Relaxed point defects in Ag2MgSiSe3S (Cm)

Each is one defect in a periodic cell, named by the atoms that it adds and removes. Nearby atoms may have rearranged, and its site needn't be the most stable one. Unless it was free, the lattice is the bulk crystal's, which may come from another functional.

One Ag vacancy (Ag15Mg8S8Se24Si8), relaxed in r2SCAN:
63
Lattice="-7.999 -8.0941 0.0033 -7.999 8.0941 0.0033 23.9292 0 -11.9863" pbc="T T T"
Ag 15.879 -2.062 -11.891
Ag 15.955 6.312 -11.933
Se 16.235 -4.276 -10.538
Se 12.151 0.042 -10.478
Se 16.173 4.078 -10.467
S 11.758 -4.073 -10.355
S 15.731 -0.025 -10.36
Se 20.147 0.001 -10.443
S 7.691 0.154 -10.374
S 11.768 4.036 -10.307
Mg 13.995 -4.095 -9.198
Mg 9.85 0.041 -9.166
Si 10.02 -4.032 -9.098
Si 6.021 -0.001 -9.091
Si 13.986 -0.014 -9.106
Mg 17.9 0.001 -9.109
Si 9.98 4.039 -9.104
Mg 13.937 4.045 -9.083
Se 9.987 -2.173 -7.753
Se 5.956 6.213 -7.772
Se 5.989 -6.281 -7.713
Se 1.946 -2.211 -7.724
Se 5.963 -1.836 -7.701
Se 5.935 1.842 -7.709
Se 1.95 2.225 -7.721
Se 9.993 2.209 -7.703
Ag 3.981 -6.236 -5.984
Ag -0.071 -2.178 -6.011
Ag 7.99 -2.139 -6.016
Ag 3.937 -1.879 -5.99
Ag 3.938 1.911 -5.987
Ag -0.029 2.153 -5.953
Ag 7.951 2.173 -6.037
Ag 3.979 6.215 -5.998
Se 4.202 -4.056 -4.458
Se 0.197 -0.029 -4.458
Se 8.225 0.022 -4.459
Se 4.162 4.062 -4.42
S -0.238 -4.059 -4.314
S -4.181 -0.011 -4.274
S 3.773 0.017 -4.312
S -0.219 4.079 -4.331
Mg 1.957 -4.06 -3.102
Si -1.984 -4.029 -3.064
Si -5.951 -0.012 -3.056
Si 2.024 0.027 -3.054
Mg 5.963 0.021 -3.11
Si -1.964 4.031 -3.062
Mg -2.005 0.08 -3.016
Mg 1.919 3.979 -3.022
Se -9.993 -2.184 -1.728
Se -1.98 -2.193 -1.693
Se -6.037 -1.848 -1.687
Se -5.968 1.833 -1.69
Se -10.037 2.222 -1.694
Se -6.005 6.24 -1.721
Se -6.224 -6.314 -1.635
Se -1.779 2.278 -1.64
Ag -3.864 2.121 -0.083
Ag -12.16 2.203 -0.091
Ag -4.015 -2.162 -0.002
Ag -11.996 -2.138 0.001
Ag -8.012 1.909 -0.008
